Relaxed crystal structures

Ni32GaB23 (Pm), no spin, relaxed in r2SCAN:
{"group": "Pm", "cell": {"a": 11.922, "b": 5.986, "c": 6.574, "beta": 89.94}, "sites": [["Ni", "1a", 0.044, 0, 0.255], ["Ni", "1a", 0.5487, 0, 0.2532], ["Ni", "1a", 0.1211, 0, 0.6676], ["Ni", "1a", 0.6238, 0, 0.8339], ["Ni", "1a", 0.302, 0, 0.859], ["Ni", "1a", 0.7987, 0, 0.6212], ["Ni", "1a", 0.355, 0, 0.4958], ["Ni", "1a", 0.8505, 0, 0.01], ["B", "1a", 0.0236, 0, 0.9405], ["B", "1a", 0.5273, 0, 0.5673], ["Ga", "1a", 0.2432, 0, 0.1873], ["B", "1a", 0.7429, 0, 0.3197], ["B", "1a", 0.4593, 0, 0.9835], ["B", "1a", 0.9584, 0, 0.5251], ["Ni", "1b", 0.0438, 0.5, 0.25], ["Ni", "1b", 0.5569, 0.5, 0.2534], ["Ni", "1b", 0.1158, 0.5, 0.6776], ["Ni", "1b", 0.625, 0.5, 0.8351], ["Ni", "1b", 0.3, 0.5, 0.8834], ["Ni", "1b", 0.7981, 0.5, 0.621], ["Ni", "1b", 0.358, 0.5, 0.5033], ["Ni", "1b", 0.8472, 0.5, 0.0083], ["B", "1b", 0.0173, 0.5, 0.9392], ["B", "1b", 0.5291, 0.5, 0.5673], ["B", "1b", 0.2406, 0.5, 0.1791], ["B", "1b", 0.7408, 0.5, 0.3164], ["B", "1b", 0.4647, 0.5, 0.9787], ["B", "1b", 0.9572, 0.5, 0.5241], ["Ni", "2c", 0.9466, 0.2477, 0.7525], ["Ni", "2c", 0.4533, 0.25, 0.7564], ["Ni", "2c", 0.874, 0.2509, 0.3341], ["Ni", "2c", 0.3854, 0.2721, 0.1743], ["Ni", "2c", 0.7005, 0.2456, 0.1215], ["Ni", "2c", 0.1969, 0.2802, 0.401], ["Ni", "2c", 0.6494, 0.2481, 0.5101], ["Ni", "2c", 0.141, 0.2594, 0.981], ["B", "2c", 0.9705, 0.2493, 0.0655], ["B", "2c", 0.4774, 0.2513, 0.4428], ["B", "2c", 0.7573, 0.2491, 0.8179], ["B", "2c", 0.2543, 0.2571, 0.6889], ["B", "2c", 0.542, 0.2484, 0.0246], ["B", "2c", 0.0355, 0.2516, 0.4816]]}

Ni32B23P (Pm), no spin, relaxed in r2SCAN:
{"group": "Pm", "cell": {"a": 11.892, "b": 5.989, "c": 6.544, "beta": 89.94}, "sites": [["Ni", "1a", 0.046, 0, 0.255], ["Ni", "1a", 0.5472, 0, 0.2549], ["Ni", "1a", 0.1206, 0, 0.6704], ["Ni", "1a", 0.6226, 0, 0.8362], ["Ni", "1a", 0.2987, 0, 0.8791], ["Ni", "1a", 0.7967, 0, 0.6236], ["Ni", "1a", 0.348, 0, 0.4991], ["Ni", "1a", 0.8468, 0, 0.011], ["B", "1a", 0.0189, 0, 0.9392], ["B", "1a", 0.5242, 0, 0.5682], ["P", "1a", 0.2396, 0, 0.1922], ["B", "1a", 0.7398, 0, 0.3212], ["B", "1a", 0.4615, 0, 0.982], ["B", "1a", 0.9572, 0, 0.5271], ["Ni", "1b", 0.0422, 0.5, 0.2519], ["Ni", "1b", 0.5497, 0.5, 0.2554], ["Ni", "1b", 0.1189, 0.5, 0.6755], ["Ni", "1b", 0.6224, 0.5, 0.8373], ["Ni", "1b", 0.2981, 0.5, 0.8855], ["Ni", "1b", 0.7963, 0.5, 0.6232], ["Ni", "1b", 0.3529, 0.5, 0.5042], ["Ni", "1b", 0.8461, 0.5, 0.0112], ["B", "1b", 0.0178, 0.5, 0.9401], ["B", "1b", 0.5248, 0.5, 0.5694], ["B", "1b", 0.2378, 0.5, 0.1789], ["B", "1b", 0.7393, 0.5, 0.3199], ["B", "1b", 0.4612, 0.5, 0.9814], ["B", "1b", 0.9562, 0.5, 0.5255], ["Ni", "2c", 0.9458, 0.2497, 0.7533], ["Ni", "2c", 0.4499, 0.2488, 0.7565], ["Ni", "2c", 0.8726, 0.2486, 0.3361], ["Ni", "2c", 0.378, 0.2601, 0.1747], ["Ni", "2c", 0.6979, 0.2488, 0.1249], ["Ni", "2c", 0.1962, 0.2689, 0.3926], ["Ni", "2c", 0.6469, 0.2495, 0.5123], ["Ni", "2c", 0.1418, 0.2541, 0.9878], ["B", "2c", 0.9689, 0.2494, 0.066], ["B", "2c", 0.4746, 0.2504, 0.444], ["B", "2c", 0.7551, 0.25, 0.8199], ["B", "2c", 0.2542, 0.2538, 0.6908], ["B", "2c", 0.5388, 0.2498, 0.0267], ["B", "2c", 0.0339, 0.2515, 0.4833]]}

Ni32B23As (Pm), no spin, relaxed in r2SCAN:
{"group": "Pm", "cell": {"a": 11.931, "b": 5.997, "c": 6.571, "beta": 89.86}, "sites": [["Ni", "1a", 0.044, 0, 0.255], ["Ni", "1a", 0.5486, 0, 0.2559], ["Ni", "1a", 0.1217, 0, 0.6693], ["Ni", "1a", 0.625, 0, 0.8367], ["Ni", "1a", 0.3017, 0, 0.8699], ["Ni", "1a", 0.7985, 0, 0.6236], ["Ni", "1a", 0.3524, 0, 0.5019], ["Ni", "1a", 0.8483, 0, 0.0108], ["B", "1a", 0.0198, 0, 0.9393], ["B", "1a", 0.5272, 0, 0.5694], ["As", "1a", 0.2418, 0, 0.1926], ["B", "1a", 0.7421, 0, 0.3223], ["B", "1a", 0.4637, 0, 0.983], ["B", "1a", 0.9584, 0, 0.5274], ["Ni", "1b", 0.0422, 0.5, 0.2506], ["Ni", "1b", 0.5547, 0.5, 0.2566], ["Ni", "1b", 0.1182, 0.5, 0.6773], ["Ni", "1b", 0.6252, 0.5, 0.8386], ["Ni", "1b", 0.3001, 0.5, 0.8858], ["Ni", "1b", 0.7978, 0.5, 0.6233], ["Ni", "1b", 0.3574, 0.5, 0.5077], ["Ni", "1b", 0.8464, 0.5, 0.0106], ["B", "1b", 0.0168, 0.5, 0.94], ["B", "1b", 0.5284, 0.5, 0.5704], ["B", "1b", 0.2388, 0.5, 0.1765], ["B", "1b", 0.7407, 0.5, 0.3196], ["B", "1b", 0.4649, 0.5, 0.9814], ["B", "1b", 0.9571, 0.5, 0.5252], ["Ni", "2c", 0.9466, 0.249, 0.7535], ["Ni", "2c", 0.4535, 0.2492, 0.7585], ["Ni", "2c", 0.8735, 0.2497, 0.3365], ["Ni", "2c", 0.3837, 0.2691, 0.1758], ["Ni", "2c", 0.7001, 0.2469, 0.1254], ["Ni", "2c", 0.1971, 0.2792, 0.3993], ["Ni", "2c", 0.6494, 0.2487, 0.5126], ["Ni", "2c", 0.1406, 0.2577, 0.9818], ["B", "2c", 0.9691, 0.2494, 0.0659], ["B", "2c", 0.4778, 0.251, 0.4458], ["B", "2c", 0.7572, 0.2496, 0.8201], ["B", "2c", 0.2549, 0.2561, 0.6917], ["B", "2c", 0.542, 0.2492, 0.0272], ["B", "2c", 0.0344, 0.2519, 0.4835]]}

Ni32B23S (Pm), no spin, relaxed in r2SCAN:
{"group": "Pm", "cell": {"a": 11.907, "b": 5.993, "c": 6.549, "beta": 89.66}, "sites": [["Ni", "1a", 0.046, 0, 0.255], ["Ni", "1a", 0.5497, 0, 0.259], ["Ni", "1a", 0.1227, 0, 0.6724], ["Ni", "1a", 0.6251, 0, 0.8402], ["Ni", "1a", 0.3002, 0, 0.8856], ["Ni", "1a", 0.7989, 0, 0.6258], ["Ni", "1a", 0.3505, 0, 0.5116], ["Ni", "1a", 0.8481, 0, 0.0124], ["B", "1a", 0.0199, 0, 0.9396], ["B", "1a", 0.5262, 0, 0.5725], ["S", "1a", 0.2418, 0, 0.195], ["B", "1a", 0.7419, 0, 0.3247], ["B", "1a", 0.4649, 0, 0.9864], ["B", "1a", 0.9596, 0, 0.5284], ["Ni", "1b", 0.0441, 0.5, 0.253], ["Ni", "1b", 0.553, 0.5, 0.2605], ["Ni", "1b", 0.1224, 0.5, 0.6732], ["Ni", "1b", 0.6247, 0.5, 0.842], ["Ni", "1b", 0.3003, 0.5, 0.8896], ["Ni", "1b", 0.7983, 0.5, 0.6259], ["Ni", "1b", 0.3552, 0.5, 0.5102], ["Ni", "1b", 0.8477, 0.5, 0.0124], ["B", "1b", 0.019, 0.5, 0.9405], ["B", "1b", 0.5269, 0.5, 0.5742], ["B", "1b", 0.2384, 0.5, 0.1785], ["B", "1b", 0.7413, 0.5, 0.3233], ["B", "1b", 0.4636, 0.5, 0.987], ["B", "1b", 0.9583, 0.5, 0.5268], ["Ni", "2c", 0.9478, 0.2497, 0.7542], ["Ni", "2c", 0.4523, 0.2493, 0.7624], ["Ni", "2c", 0.8744, 0.2494, 0.3384], ["Ni", "2c", 0.3819, 0.2611, 0.177], ["Ni", "2c", 0.7004, 0.2487, 0.1287], ["Ni", "2c", 0.1995, 0.2673, 0.3933], ["Ni", "2c", 0.6489, 0.249, 0.5167], ["Ni", "2c", 0.1412, 0.2579, 0.9836], ["B", "2c", 0.9699, 0.2493, 0.0672], ["B", "2c", 0.477, 0.2505, 0.4487], ["B", "2c", 0.7573, 0.25, 0.8224], ["B", "2c", 0.2561, 0.2534, 0.6949], ["B", "2c", 0.5419, 0.2501, 0.0309], ["B", "2c", 0.036, 0.2514, 0.484]]}

Ni4B3 (Pnma), relaxed in PBEsol:
{"group": "Pnma", "cell": {"a": 11.802, "b": 2.981, "c": 6.489}, "sites": [["Ni", "4c", 0.0506, 0.25, 0.2506], ["Ni", "4c", 0.1231, 0.25, 0.6682], ["Ni", "4c", 0.2993, 0.25, 0.8807], ["Ni", "4c", 0.3516, 0.25, 0.4915], ["B", "4c", 0.0253, 0.25, 0.9364], ["B", "4c", 0.2426, 0.25, 0.1835], ["B", "4c", 0.4603, 0.25, 0.9779]]}
